Relaxed structures: Pm-3n V3Ge(111) on P-62m Pd2Si(0001)

1 cell of V3Ge(111) on 1 of Pd2Si(0001), with [10-1] along [11-20]; the film is strained by −3.3% and −3.3% in the plane and +3.5% along its normal. The learned potential PET-MAD placed the film on the substrate, for up to three pairs of terminations. DFT then relaxed up to 6 Å on each side of the interface, with the rest of the substrate held and the rest of the film rigid, and the same atoms of each slab alone.

The interface (9 Ge, 24 Pd, 12 Si and 27 V atoms), relaxed in r2SCAN+rVV10:
72
Lattice="6.4656 0 0 -3.2328 5.5994 0 0 0 40.32" pbc="T T F"
Si 0 0.002 7.43
Pd 2.461 0 7.556
Pd 5.233 2.133 7.557
Pd 2.002 3.471 7.558
Si 3.232 1.868 9.014
Si 0 3.735 9.018
Pd 4.737 0.002 9.208
Pd 0.864 1.499 9.206
Pd -2.368 4.103 9.206
Si 0 0 10.922
Pd 2.554 0 10.936
Pd 5.186 2.211 10.937
Pd 1.955 3.389 10.936
Pd 4.753 0 12.645
Pd 0.856 1.483 12.645
Si 3.233 1.867 12.645
Si 0 3.733 12.645
Pd -2.377 4.116 12.645
Si 0 0 14.391
Pd 2.544 0 14.391
Pd -1.272 2.203 14.391
Pd 1.961 3.396 14.391
Si 3.232 1.865 16.04
Pd 0.841 1.49 16.126
Pd -2.363 4.125 16.123
Pd 1.522 5.583 16.125
Si 0 3.733 16.168
Pd 2.531 0.058 17.859
Pd 5.148 2.163 17.857
Pd 2.02 3.376 17.859
Si 3.233 5.596 17.887
Si 3.233 1.865 19.232
Pd 0.695 1.575 19.667
Pd -2.216 4.208 19.671
Pd 1.52 5.413 19.671
Si 0 3.731 20.485
V 2.41 0.485 21.204
V 4.837 1.846 21.204
V 2.445 3.262 21.205
Ge 3.231 5.595 21.921
V 0.819 2.355 22.512
V -1.602 3.708 22.512
V 0.779 5.13 22.512
Ge 3.233 1.864 23.256
V -0.797 1.401 23.922
V 2.414 4.203 23.92
V -1.619 5.588 23.92
Ge -0.001 3.73 24.639
V 4.024 0.481 25.325
V 1.635 1.867 25.323
V 4.034 3.245 25.326
Ge 3.231 5.597 26.013
V -0.793 2.362 26.735
V 1.581 3.73 26.735
V -0.792 5.099 26.733
Ge 3.231 1.863 27.443
V 0.792 1.379 28.126
V -2.433 4.217 28.123
V 1.635 5.592 28.123
Ge -0.002 3.728 28.842
V 2.434 0.465 29.52
V 4.84 1.871 29.52
V 2.418 3.25 29.52
Ge 3.23 5.594 30.183
V 0.728 2.295 30.957
V -1.61 3.813 30.956
V 0.873 5.077 30.956
Ge 3.229 1.862 31.531
V 1.569 0.086 32.284
V 5.599 1.31 32.281
V 2.518 4.189 32.282
Ge -0.008 3.726 32.958

The strained slab of Pm-3n V3Ge(111) alone (9 Ge and 27 V atoms), relaxed in r2SCAN+rVV10:
36
Lattice="6.4656 0 0 -3.2328 5.5994 0 0 0 25.6" pbc="T T F"
V 2.377 0.65 6.931
V 4.716 1.732 6.93
V 2.612 3.21 6.929
Ge 3.233 5.596 7.518
V 0.877 2.383 8.194
V -1.602 3.646 8.194
V 0.728 5.162 8.196
Ge 3.235 1.864 9.018
V -0.798 1.388 9.579
V 2.428 4.207 9.575
V -1.626 5.594 9.577
Ge 0.001 3.729 10.314
V 4.032 0.47 11.024
V 1.628 1.868 11.024
V 4.041 3.25 11.025
Ge 3.234 5.595 11.694
V -0.79 2.361 12.416
V 1.584 3.728 12.416
V -0.789 5.098 12.414
Ge 3.234 1.862 13.124
V 0.794 1.378 13.807
V -2.43 4.215 13.804
V 1.638 5.591 13.804
Ge 0.001 3.727 14.523
V 2.437 0.463 15.201
V 4.843 1.87 15.201
V 2.421 3.249 15.202
Ge 3.232 5.593 15.864
V 0.73 2.294 16.638
V -1.607 3.812 16.637
V 0.876 5.076 16.637
Ge 3.232 1.861 17.212
V 1.571 0.085 17.965
V 5.601 1.308 17.962
V 2.52 4.188 17.963
Ge -0.005 3.725 18.64

The interface (9 Ge, 24 Pd, 12 Si and 27 V atoms), relaxed in r2SCAN+rVV10:
72
Lattice="6.4656 0 0 -3.2328 5.5994 0 0 0 38.4" pbc="T T F"
Pd 0.886 1.543 6.539
Pd -2.342 4.059 6.538
Pd 1.451 5.595 6.54
Si 3.231 1.868 6.809
Si -0.002 3.733 6.834
Si 0 0 8.162
Pd 2.513 0.008 8.269
Pd 5.2 2.173 8.268
Pd 1.981 3.42 8.27
Pd 4.761 0 9.987
Pd 0.851 1.479 9.986
Pd -2.378 4.123 9.986
Si 3.231 1.868 10.059
Si 0.001 3.735 10.053
Si 0 0 11.726
Pd 2.544 0 11.726
Pd -1.272 2.203 11.726
Pd 1.961 3.396 11.726
Pd 4.753 0 13.472
Pd 0.856 1.483 13.472
Si 3.233 1.867 13.472
Si 0 3.733 13.472
Pd -2.377 4.116 13.472
Pd 2.509 0.151 15.164
Pd 5.08 2.099 15.165
Pd 2.111 3.349 15.164
Si 0 0.001 15.31
Si 3.235 1.866 16.78
Pd 0.73 1.748 16.917
Pd -2.079 4.093 16.918
Pd 1.351 5.356 16.917
Si 0.002 3.731 18.023
Pd 2.258 0.468 18.681
Pd 4.931 1.721 18.683
Pd 2.51 3.409 18.68
Si -3.233 5.599 19.454
V 0.793 2.371 20.145
V -1.575 3.729 20.146
V 0.782 5.097 20.143
Ge 3.234 1.866 20.881
V -0.778 1.384 21.488
V 2.417 4.229 21.485
V -1.643 5.577 21.488
Ge -0.001 3.73 22.219
V 4.042 0.473 22.883
V 1.62 1.857 22.881
V 4.032 3.267 22.881
Ge 3.231 5.597 23.606
V -0.794 2.348 24.293
V 1.587 3.735 24.293
V -0.798 5.107 24.291
Ge 3.232 1.866 24.979
V 0.788 1.369 25.701
V 4.021 4.229 25.7
V 1.65 5.596 25.701
Ge -0.003 3.731 26.409
V 2.428 0.485 27.089
V 4.824 1.861 27.093
V 2.436 3.249 27.089
Ge 3.229 5.598 27.808
V 0.792 2.334 28.487
V -1.612 3.741 28.486
V 0.809 5.121 28.486
Ge 3.227 1.865 29.149
V 1.601 0.082 29.922
V 5.585 1.347 29.924
V 2.498 4.163 29.922
Ge -0.005 3.731 30.497
V 3.934 0.459 31.247
V 1.655 1.95 31.249
V 4.093 3.18 31.25
Ge 3.223 5.594 31.925

The interface (9 Ge, 24 Pd, 12 Si and 27 V atoms), relaxed in r2SCAN+rVV10:
72
Lattice="6.4656 0 0 -3.2328 5.5994 0 0 0 38.4" pbc="T T F"
Pd 0.886 1.543 6.748
Pd -2.342 4.059 6.747
Pd 1.451 5.595 6.748
Si 3.231 1.868 7.018
Si -0.002 3.733 7.043
Si 0 0 8.371
Pd 2.513 0.008 8.478
Pd 5.2 2.173 8.477
Pd 1.981 3.42 8.479
Pd 4.761 0 10.195
Pd 0.851 1.479 10.195
Pd -2.378 4.123 10.194
Si 3.231 1.868 10.267
Si 0.001 3.735 10.262
Si 0 0 11.934
Pd 2.544 0 11.934
Pd -1.272 2.203 11.934
Pd 1.961 3.396 11.934
Pd 4.753 0 13.68
Pd 0.856 1.483 13.68
Si 3.233 1.867 13.68
Si 0 3.733 13.68
Pd -2.377 4.116 13.68
Pd -1.23 2.219 15.423
Pd 1.925 3.426 15.421
Pd -0.696 5.549 15.426
Si -3.232 5.599 15.445
Si 3.235 1.862 16.975
Pd 4.736 0.049 17.196
Pd 0.914 1.476 17.196
Si -0.001 3.732 17.15
Pd 4.051 4.07 17.199
Si 0.001 0.003 18.867
Pd -1.057 2.344 19.02
Pd 1.731 3.513 19.021
Pd -0.674 5.347 19.015
Ge 3.233 1.867 20.061
V 0.751 1.438 20.735
V -2.359 4.231 20.732
V 1.615 5.529 20.735
Ge 0.003 3.734 21.442
V 2.393 0.464 22.02
V 4.872 1.84 22.019
V 2.44 3.297 22.019
Ge -3.23 5.598 22.782
V 0.824 2.337 23.45
V -1.617 3.717 23.451
V 0.799 5.142 23.451
Ge 3.236 1.866 24.149
V 1.599 0.009 24.841
V 5.666 1.378 24.84
V 2.441 4.212 24.841
Ge 0.002 3.733 25.536
V 4.026 0.498 26.261
V 1.655 1.866 26.263
V 4.026 3.238 26.263
Ge -3.232 5.599 26.965
V -0.805 2.34 27.625
V 1.61 3.73 27.628
V -0.8 5.127 27.626
Ge 3.233 1.866 28.356
V 4.875 0.041 29.073
V 0.833 1.355 29.072
V 3.993 4.202 29.07
Ge 0 3.73 29.612
V 2.496 0.429 30.492
V 4.841 1.946 30.492
V 2.36 3.22 30.489
Ge 3.231 5.595 31.163
V 0.702 2.396 31.708
V -1.514 3.769 31.704
V 0.795 5.004 31.707

The strained slab of Pm-3n V3Ge(111) alone (9 Ge and 27 V atoms), relaxed in r2SCAN+rVV10:
36
Lattice="6.4656 0 0 -3.2328 5.5994 0 0 0 25.6" pbc="T T F"
Ge 3.236 1.86 6.956
V 0.722 1.466 7.665
V -2.318 4.229 7.662
V 1.601 5.487 7.67
Ge 0.004 3.729 8.415
V 2.365 0.479 8.93
V 4.873 1.799 8.93
V 2.475 3.306 8.932
Ge -3.228 5.593 9.716
V 0.823 2.323 10.405
V -1.622 3.719 10.406
V 0.809 5.14 10.405
Ge 3.238 1.861 11.077
V -0.798 1.386 11.762
V 2.435 4.2 11.762
V -1.618 5.598 11.762
Ge 0.005 3.728 12.475
V 4.028 0.493 13.19
V 1.657 1.86 13.192
V 4.028 3.232 13.192
Ge -3.23 5.593 13.894
V -0.803 2.335 14.554
V 1.613 3.725 14.557
V -0.798 5.122 14.556
Ge 3.236 1.86 15.285
V 4.878 0.036 16.002
V 0.835 1.35 16.001
V 3.996 4.196 15.999
Ge 0.002 3.725 16.541
V 2.499 0.423 17.421
V 4.844 1.94 17.422
V 2.363 3.215 17.418
Ge 3.234 5.59 18.092
V 0.705 2.39 18.637
V -1.511 3.763 18.634
V 0.797 4.999 18.636
